Relaxed structures: Pm-3m VRh3(100) on Pnma Sb2S3(100)

3 cells of VRh3(100) on 1 of Sb2S3(100), with [010] along [010]; the film is strained by +1.8% and −0.8% in the plane and −0.3% along its normal. The learned potential PET-MAD placed the film on the substrate, for up to three pairs of terminations. DFT then relaxed up to 6 Å on each side of the interface, with the rest of the substrate held and the rest of the film rigid, and the same atoms of each slab alone.

The interface (36 Rh, 24 S, 16 Sb and 12 V atoms), relaxed in r2SCAN+rVV10:
88
Lattice="3.8389 0 0 0 11.2201 0 0 0 50.4" pbc="T T F"
S 0.951 2.081 6.813
Sb 2.872 0.428 7.502
S 2.871 4.945 7.554
S 0.956 9.772 8.63
Sb 0.952 3.829 8.741
Sb 2.875 7.598 9.49
S 2.874 1.307 9.773
S 0.954 6.249 10.524
Sb 0.949 10.801 10.865
S 2.873 9.023 11.541
S 0.96 3.47 12.543
Sb 2.879 5.224 13.196
S 2.879 0.681 13.467
S 0.96 6.979 14.316
Sb 0.96 1.948 14.561
Sb 2.879 9.272 15.216
S 2.879 4.241 15.461
S 0.96 10.539 16.31
Sb 0.96 5.997 16.582
S 2.879 7.751 17.234
S 0.96 2.14 18.265
Sb 2.879 0.387 18.917
S 2.879 4.929 19.189
S 0.96 9.851 20.038
Sb 0.96 3.662 20.282
Sb 2.879 7.558 20.938
S 2.879 1.369 21.183
S 0.96 6.291 22.031
Sb 0.96 10.834 22.303
S 2.879 9.08 22.956
S 0.983 3.84 24.104
S 2.894 0.789 24.71
Sb 2.927 5.532 25.035
Sb 0.973 2.015 25.799
S 0.975 6.978 26.548
S 2.902 4.067 27.016
Sb 0.962 5.543 28.485
Sb 2.896 0.222 28.694
S 0.976 2.648 29.234
S 2.883 8.172 29.174
Rh 2.894 6.155 30.405
Rh 2.895 2.273 30.528
V 0.973 8.042 30.73
Rh 2.894 9.857 30.731
V 0.975 0.447 30.75
V 0.976 4.257 30.828
Rh 2.894 4.274 32.402
Rh 2.894 0.506 32.542
Rh 0.975 2.353 32.458
Rh 0.974 6.17 32.45
Rh 2.893 7.957 32.515
Rh 0.974 9.845 32.514
Rh 2.894 2.418 34.356
Rh 2.893 6.088 34.354
V 0.976 7.971 34.448
Rh 2.894 9.846 34.383
V 0.976 0.501 34.454
V 0.976 4.238 34.458
Rh 2.894 0.505 36.244
Rh 0.975 2.375 36.244
Rh 2.894 4.245 36.244
Rh 0.975 6.115 36.244
Rh 2.894 7.985 36.244
Rh 0.975 9.855 36.244
V 0.975 0.505 38.123
Rh 2.894 2.375 38.123
V 0.975 4.245 38.123
Rh 2.894 6.115 38.123
V 0.975 7.985 38.123
Rh 2.894 9.855 38.123
Rh 0.974 2.374 39.949
Rh 0.974 6.114 39.949
Rh 0.974 9.854 39.949
Rh 2.892 0.505 39.958
Rh 2.892 4.245 39.958
Rh 2.892 7.985 39.958
Rh 2.891 2.374 41.829
Rh 2.891 6.114 41.829
Rh 2.891 9.854 41.829
V 0.981 0.506 41.92
V 0.981 4.246 41.92
V 0.981 7.987 41.92
Rh 2.897 0.504 43.605
Rh 0.976 2.376 43.582
Rh 2.897 4.244 43.605
Rh 0.976 6.116 43.582
Rh 2.897 7.984 43.605
Rh 0.976 9.856 43.582

The strained slab of Pm-3m VRh3(100) alone (36 Rh and 12 V atoms), relaxed in r2SCAN+rVV10:
48
Lattice="3.8389 0 0 0 11.2201 0 0 0 26.88" pbc="T T F"
Rh 2.776 2.375 6.93
Rh 2.776 6.111 6.929
Rh 2.777 9.856 6.929
V 1.067 0.501 7.177
V 1.068 4.241 7.177
V 1.067 7.981 7.177
Rh 2.901 0.503 8.806
Rh 0.96 2.372 8.818
Rh 2.9 4.242 8.807
Rh 0.96 6.112 8.817
Rh 2.901 7.983 8.803
Rh 0.96 9.852 8.817
Rh 2.9 2.372 10.723
Rh 2.9 6.113 10.722
Rh 2.9 9.852 10.722
V 0.989 0.502 10.787
V 0.989 4.242 10.787
V 0.988 7.982 10.787
Rh 2.897 0.502 12.588
Rh 0.978 2.373 12.588
Rh 2.897 4.242 12.588
Rh 0.978 6.113 12.588
Rh 2.897 7.983 12.588
Rh 0.978 9.853 12.588
V 0.978 0.502 14.466
Rh 2.897 2.373 14.466
V 0.978 4.242 14.466
Rh 2.897 6.113 14.466
V 0.978 7.983 14.466
Rh 2.897 9.853 14.466
Rh 2.894 0.502 16.301
Rh 0.977 2.372 16.292
Rh 2.894 4.242 16.301
Rh 0.977 6.112 16.292
Rh 2.894 7.982 16.301
Rh 0.977 9.852 16.292
Rh 2.894 2.372 18.172
Rh 2.894 6.112 18.172
Rh 2.894 9.852 18.172
V 0.984 0.504 18.263
V 0.984 4.244 18.263
V 0.984 7.984 18.263
Rh 2.9 0.501 19.949
Rh 0.979 2.374 19.926
Rh 2.9 4.242 19.949
Rh 0.979 6.114 19.926
Rh 2.9 7.982 19.949
Rh 0.979 9.854 19.926

The interface (36 Rh, 24 S, 16 Sb and 12 V atoms), relaxed in r2SCAN+rVV10:
88
Lattice="3.8389 0 0 0 11.2201 0 0 0 50.4" pbc="T T F"
S 0.951 2.081 6.832
Sb 2.872 0.428 7.521
S 2.871 4.945 7.572
S 0.956 9.772 8.648
Sb 0.952 3.829 8.76
Sb 2.875 7.598 9.509
S 2.874 1.307 9.792
S 0.954 6.249 10.543
Sb 0.949 10.801 10.884
S 2.873 9.023 11.56
S 0.96 3.47 12.562
Sb 2.879 5.224 13.214
S 2.879 0.681 13.486
S 0.96 6.979 14.335
Sb 0.96 1.948 14.58
Sb 2.879 9.272 15.235
S 2.879 4.241 15.48
S 0.96 10.539 16.329
Sb 0.96 5.997 16.601
S 2.879 7.751 17.253
S 0.96 2.14 18.284
Sb 2.879 0.387 18.936
S 2.879 4.929 19.208
S 0.96 9.851 20.056
Sb 0.96 3.662 20.301
Sb 2.879 7.558 20.957
S 2.879 1.369 21.202
S 0.96 6.291 22.05
Sb 0.96 10.834 22.322
S 2.879 9.08 22.974
S 0.944 3.674 23.854
Sb 2.873 5.482 24.883
S 2.867 0.562 24.96
Sb 0.944 2.256 25.818
S 0.945 6.801 26.272
S 2.866 3.885 26.844
Sb 2.869 10.262 26.984
S 0.951 0.304 28.271
Sb 0.933 5.421 28.5
S 2.851 8.056 29.083
Rh 2.852 5.996 30.24
Rh 0.932 0.36 30.525
Rh 0.932 7.883 30.469
Rh 2.851 2.256 30.574
Rh 0.932 4.069 30.622
Rh 2.852 9.759 30.591
V 0.932 2.194 32.235
Rh 2.852 4.17 32.332
V 0.932 5.969 32.316
Rh 2.852 7.81 32.321
V 0.932 9.737 32.274
Rh 2.853 0.399 32.378
Rh 0.932 0.379 34.233
Rh 2.852 2.267 34.247
Rh 0.932 4.148 34.226
Rh 2.852 5.996 34.204
Rh 0.932 7.853 34.219
Rh 2.852 9.722 34.213
Rh 2.852 0.385 36.065
V 0.932 2.255 36.065
Rh 2.852 4.125 36.065
V 0.932 5.995 36.065
Rh 2.852 7.865 36.065
V 0.932 9.735 36.065
Rh 0.932 0.385 37.944
Rh 2.852 2.255 37.944
Rh 0.932 4.125 37.944
Rh 2.852 5.995 37.944
Rh 0.932 7.865 37.944
Rh 2.852 9.735 37.944
V 0.932 2.255 39.739
V 0.932 5.995 39.739
V 0.932 9.735 39.739
Rh 2.85 0.384 39.815
Rh 2.85 4.124 39.815
Rh 2.85 7.864 39.815
Rh 0.931 0.382 41.704
Rh 2.85 2.253 41.715
Rh 0.931 4.122 41.704
Rh 2.85 5.993 41.715
Rh 0.931 7.862 41.704
Rh 2.85 9.733 41.715
V 0.94 2.252 43.379
V 0.94 5.992 43.379
V 0.94 9.732 43.379
Rh 2.843 0.385 43.592
Rh 2.843 4.125 43.592
Rh 2.843 7.865 43.592

The strained slab of Pm-3m VRh3(100) alone (36 Rh and 12 V atoms), relaxed in r2SCAN+rVV10:
48
Lattice="3.8389 0 0 0 11.2201 0 0 0 26.88" pbc="T T F"
Rh 0.929 0.387 6.931
Rh 2.849 2.257 6.921
Rh 0.929 4.127 6.931
Rh 2.849 5.997 6.921
Rh 0.929 7.867 6.931
Rh 2.849 9.737 6.921
V 0.93 2.257 8.575
V 0.93 5.996 8.574
V 0.93 9.737 8.575
Rh 2.847 0.387 8.713
Rh 2.847 4.127 8.713
Rh 2.847 7.867 8.713
Rh 0.928 0.387 10.582
Rh 2.847 2.257 10.577
Rh 0.928 4.127 10.582
Rh 2.847 5.997 10.577
Rh 0.928 7.867 10.582
Rh 2.847 9.737 10.577
Rh 2.847 0.387 12.418
V 0.928 2.257 12.418
Rh 2.847 4.127 12.418
V 0.928 5.997 12.418
Rh 2.847 7.867 12.418
V 0.928 9.737 12.418
Rh 0.928 0.387 14.297
Rh 2.847 2.257 14.297
Rh 0.928 4.127 14.297
Rh 2.847 5.997 14.297
Rh 0.928 7.867 14.297
Rh 2.847 9.737 14.297
V 0.928 2.256 16.092
V 0.928 5.997 16.092
V 0.928 9.737 16.092
Rh 2.846 0.386 16.168
Rh 2.846 4.126 16.168
Rh 2.846 7.866 16.168
Rh 0.926 0.384 18.057
Rh 2.845 2.255 18.068
Rh 0.926 4.124 18.057
Rh 2.845 5.995 18.068
Rh 0.926 7.864 18.057
Rh 2.845 9.735 18.068
V 0.935 2.254 19.732
V 0.935 5.994 19.732
V 0.935 9.734 19.732
Rh 2.839 0.387 19.945
Rh 2.839 4.127 19.945
Rh 2.839 7.867 19.945
